Relaxed structures: Pnma Rb2ZnCl4(001) on Pmn21 Cu2ZnSiS4(010)

2 cells of Rb2ZnCl4(001) on 3 of Cu2ZnSiS4(010), with [010] along [100]; the film is strained by +2.5% and −0.7% in the plane and −0.4% along its normal. The learned potential PET-MAD placed the film on the substrate, for up to three pairs of terminations. DFT then relaxed up to 6 Å on each side of the interface, with the rest of the substrate held and the rest of the film rigid, and the same atoms of each slab alone.

The interface (48 Cl, 36 Cu, 24 Rb, 72 S, 18 Si and 30 Zn atoms), relaxed in r2SCAN+rVV10:
228
Lattice="0 7.283 0 -18.2957 0 0 0 0 50.4" pbc="T T F"
S -17.584 1.728 7.012
S -11.485 1.728 7.012
S -5.386 1.728 7.012
S -17.582 5.562 7.01
S -11.483 5.562 7.01
S -5.385 5.562 7.01
Cu -15.509 1.819 7.701
Cu -9.411 1.819 7.701
Cu -3.312 1.819 7.701
Cu -15.51 5.462 7.704
Cu -9.411 5.462 7.704
Cu -3.313 5.462 7.704
S -14.282 0 8.031
S -8.183 0 8.031
S -2.085 0 8.031
Si -18.221 0.003 8.095
Si -12.122 0.003 8.095
Si -6.024 0.003 8.095
Zn -18.162 3.647 8.234
Zn -12.063 3.647 8.234
Zn -5.965 3.647 8.234
S -14.443 3.641 8.373
S -8.345 3.641 8.373
S -2.246 3.641 8.373
S -17.541 0.004 10.145
S -11.442 0.004 10.145
S -5.343 0.004 10.145
Zn -15.201 0.002 10.191
Zn -9.102 0.002 10.191
Zn -3.004 0.002 10.191
S -17.337 3.643 10.415
Si -15.198 3.643 10.373
S -11.239 3.643 10.415
Si -9.099 3.643 10.373
S -5.14 3.643 10.415
Si -3.001 3.643 10.373
Cu -12.203 1.79 11.33
Cu -6.104 1.79 11.33
Cu -0.006 1.79 11.33
Cu -12.203 5.499 11.328
Cu -6.105 5.499 11.328
Cu -0.006 5.499 11.328
S -14.467 1.901 11.392
S -8.369 1.901 11.392
S -2.27 1.901 11.392
S -14.467 5.387 11.391
S -8.369 5.387 11.391
S -2.27 5.387 11.391
S -17.525 1.729 13.49
S -11.426 1.729 13.49
S -5.328 1.729 13.49
Cu -15.264 1.84 13.534
Cu -9.166 1.84 13.534
Cu -3.067 1.84 13.534
Cu -15.264 5.443 13.534
Cu -9.166 5.443 13.534
Cu -3.067 5.443 13.534
S -17.525 5.554 13.49
S -11.426 5.554 13.49
S -5.328 5.554 13.49
Si -18.25 0 14.536
S -14.292 0 14.473
Si -12.152 0 14.536
S -8.194 0 14.473
Si -6.053 0 14.536
S -2.095 0 14.473
Zn -18.258 3.642 14.655
S -14.494 3.642 14.704
Zn -12.16 3.642 14.655
S -8.395 3.642 14.704
Zn -6.061 3.642 14.655
S -2.297 3.642 14.704
S -17.543 0 16.55
Zn -15.209 0 16.599
S -11.445 0 16.55
Zn -9.11 0 16.599
S -5.346 0 16.55
Zn -3.012 0 16.599
Si -15.201 3.642 16.718
Si -9.103 3.642 16.718
Si -3.004 3.642 16.718
S -17.341 3.642 16.782
S -11.243 3.642 16.782
S -5.144 3.642 16.782
Cu -12.215 1.802 17.721
Cu -6.117 1.802 17.721
Cu -0.018 1.802 17.721
Cu -12.215 5.481 17.721
Cu -6.117 5.481 17.721
Cu -0.018 5.481 17.721
S -14.476 1.912 17.764
S -8.377 1.912 17.764
S -2.279 1.912 17.764
S -14.476 5.37 17.764
S -8.377 5.37 17.764
S -2.279 5.37 17.764
S -17.528 1.746 19.869
S -11.41 1.744 19.866
S -5.327 1.704 19.881
Cu -9.148 1.827 19.924
Cu -3.067 1.838 19.925
Cu -15.271 1.856 19.914
Cu -9.152 5.433 19.925
Cu -3.071 5.433 19.921
S -17.526 5.546 19.867
Cu -15.27 5.472 19.909
S -11.412 5.547 19.866
S -5.33 5.529 19.881
S -14.281 0.021 20.826
Si -18.264 0.002 20.886
Si -12.141 0.006 20.889
S -8.188 7.27 20.865
Si -6.045 7.258 20.941
S -2.105 7.275 20.856
Zn 0.002 3.649 21.043
S -14.492 3.667 21.044
Zn -12.151 3.644 21.051
S -8.382 3.63 21.087
Zn -6.044 3.616 21.058
S -2.32 3.639 21.111
S -17.487 0.007 22.892
S -11.398 0 22.91
Zn -15.119 0.051 22.984
S -5.339 7.228 22.963
Zn -9.026 7.251 23.015
Zn -2.996 7.256 23.015
Si -9.049 3.618 23.118
Si -15.152 3.698 23.078
S -11.222 3.631 23.207
S -5.145 3.563 23.188
Si -2.995 3.608 23.16
S -17.325 3.667 23.197
Cu -0.243 1.848 23.503
Cu -12.419 1.825 23.629
Cu -12.431 5.439 23.575
Cu -0.223 5.474 23.609
Cu -6.189 1.749 24.036
Cu -6.194 5.397 23.981
S -8.422 1.882 24.196
S -2.31 1.876 24.208
S -14.537 1.977 24.166
S -8.424 5.34 24.212
S -14.537 5.421 24.176
S -2.315 5.352 24.226
Cl -5.302 5.244 26.278
Cl -5.426 1.528 26.47
Rb -16.948 2.342 26.692
Rb -7.918 3.497 26.966
Cl -14.208 0.51 27.062
Cl -14.303 4.023 27.37
Zn -6.22 6.947 27.461
Cl -1.839 2.505 27.606
Cl -10.911 2.655 27.565
Cl -17.472 6.1 27.566
Rb -2.461 6.304 27.686
Cl -8.445 6.778 27.686
Zn -15.225 5.985 27.9
Rb -11.657 6.04 27.906
Cl -5.295 6.639 29.56
Zn -10.251 2.551 29.693
Zn -1.127 2.626 29.715
Cl -17.206 2.682 30.023
Cl -8.014 2.708 30.093
Cl -14.536 6.211 30.093
Rb -13.959 2.395 30.153
Rb -4.784 2.567 30.207
Cl -2.106 4.487 30.608
Cl -11.073 0.692 30.681
Cl -1.972 0.825 30.819
Cl -11.133 4.349 30.778
Rb -17.567 6.191 30.94
Rb -8.315 6.213 30.928
Rb -12.883 6.226 32.799
Rb -3.735 6.226 32.799
Cl -15.657 0.742 33.07
Cl -6.509 0.742 33.07
Cl -15.668 4.416 33.066
Cl -6.52 4.416 33.066
Cl -12.544 2.589 33.931
Cl -3.396 2.589 33.931
Cl -9.81 6.218 33.894
Cl -0.663 6.218 33.894
Zn -14.782 2.584 34.043
Rb -9.3 2.581 34.002
Zn -5.634 2.584 34.043
Rb -0.152 2.581 34.002
Rb -16.155 6.222 36.038
Zn -10.674 6.223 35.996
Rb -7.007 6.222 36.038
Zn -1.526 6.223 35.996
Cl -15.646 2.588 36.145
Cl -6.498 2.588 36.145
Cl -12.911 6.228 36.11
Cl -3.764 6.228 36.11
Cl -9.798 0.782 36.968
Cl -0.65 0.782 36.968
Cl -9.79 4.39 36.974
Cl -0.642 4.39 36.974
Rb -12.574 2.583 37.241
Rb -3.426 2.583 37.241
Rb -17.148 2.576 39.067
Rb -8.001 2.576 39.067
Cl -14.381 0.757 39.37
Cl -5.233 0.757 39.37
Cl -14.387 4.411 39.362
Cl -5.239 4.411 39.362
Cl -17.533 6.233 40.133
Cl -8.385 6.233 40.133
Cl -11.031 2.593 40.151
Cl -1.883 2.593 40.151
Rb -11.634 6.222 40.25
Rb -2.486 6.222 40.25
Zn -15.296 6.226 40.371
Zn -6.149 6.226 40.371
Rb -13.816 2.588 42.155
Rb -4.668 2.588 42.155
Zn -10.24 2.583 42.308
Zn -1.092 2.583 42.308
Cl -17.125 2.585 42.451
Cl -7.977 2.585 42.451
Cl -14.581 6.216 42.513
Cl -5.433 6.216 42.513
Cl -11.178 0.738 43.196
Cl -2.03 0.738 43.196
Cl -11.172 4.422 43.199
Cl -2.024 4.422 43.199
Rb -17.682 6.224 43.37
Rb -8.534 6.224 43.37

The strained slab of Pnma Rb2ZnCl4(001) alone (48 Cl, 24 Rb and 12 Zn atoms), relaxed in r2SCAN+rVV10:
84
Lattice="0 7.283 0 -18.2957 0 0 0 0 30.24" pbc="T T F"
Rb -16.898 2.388 6.768
Rb -7.752 2.381 6.773
Cl -5.041 0.696 6.934
Cl -14.352 4.328 6.938
Cl -14.18 0.728 6.991
Cl -5.196 4.295 7.007
Cl -1.696 2.633 7.599
Cl -10.843 2.655 7.608
Cl -8.315 6.33 7.698
Cl -17.459 6.35 7.696
Zn -15.201 6.196 7.848
Zn -6.055 6.189 7.853
Rb -11.627 6.09 7.98
Rb -2.475 6.11 7.974
Zn -10.161 2.567 9.758
Zn -1.011 2.569 9.752
Rb -13.84 2.547 9.926
Rb -4.69 2.515 9.931
Cl -17.074 2.616 10.009
Cl -7.925 2.583 10.016
Cl -14.424 6.143 10.008
Cl -5.278 6.214 10.012
Cl -11.083 0.726 10.707
Cl -1.913 0.725 10.715
Cl -11.07 4.352 10.823
Cl -1.941 4.353 10.803
Rb -17.457 6.181 11.064
Rb -8.312 6.213 11.068
Rb -12.87 6.216 12.901
Rb -3.722 6.216 12.901
Cl -15.644 0.733 13.172
Cl -6.496 0.733 13.172
Cl -15.655 4.407 13.168
Cl -6.507 4.407 13.168
Cl -12.531 2.58 14.033
Cl -3.383 2.58 14.033
Cl -9.797 6.209 13.996
Cl -0.649 6.209 13.996
Zn -14.769 2.575 14.145
Rb -9.287 2.572 14.105
Zn -5.621 2.575 14.145
Rb -0.139 2.572 14.105
Rb -16.142 6.213 16.14
Zn -10.66 6.214 16.098
Rb -6.994 6.213 16.14
Zn -1.513 6.214 16.098
Cl -15.633 2.579 16.247
Cl -6.485 2.579 16.247
Cl -12.898 6.219 16.212
Cl -3.751 6.219 16.212
Cl -9.785 0.772 17.07
Cl -0.637 0.772 17.07
Cl -9.777 4.381 17.076
Cl -0.629 4.381 17.076
Rb -12.561 2.574 17.343
Rb -3.413 2.574 17.343
Rb -17.135 2.567 19.169
Rb -7.988 2.567 19.169
Cl -14.368 0.747 19.472
Cl -5.22 0.747 19.472
Cl -14.373 4.402 19.464
Cl -5.226 4.402 19.464
Cl -17.52 6.224 20.235
Cl -8.372 6.224 20.235
Cl -11.018 2.584 20.253
Cl -1.87 2.584 20.253
Rb -11.621 6.213 20.352
Rb -2.473 6.213 20.352
Zn -15.283 6.216 20.473
Zn -6.135 6.216 20.473
Rb -13.803 2.579 22.257
Rb -4.655 2.579 22.257
Zn -10.227 2.574 22.41
Zn -1.079 2.574 22.41
Cl -17.111 2.576 22.553
Cl -7.963 2.576 22.553
Cl -14.568 6.207 22.615
Cl -5.42 6.207 22.615
Cl -11.165 0.729 23.298
Cl -2.017 0.729 23.298
Cl -11.159 4.413 23.301
Cl -2.011 4.413 23.301
Rb -17.669 6.215 23.472
Rb -8.521 6.215 23.472
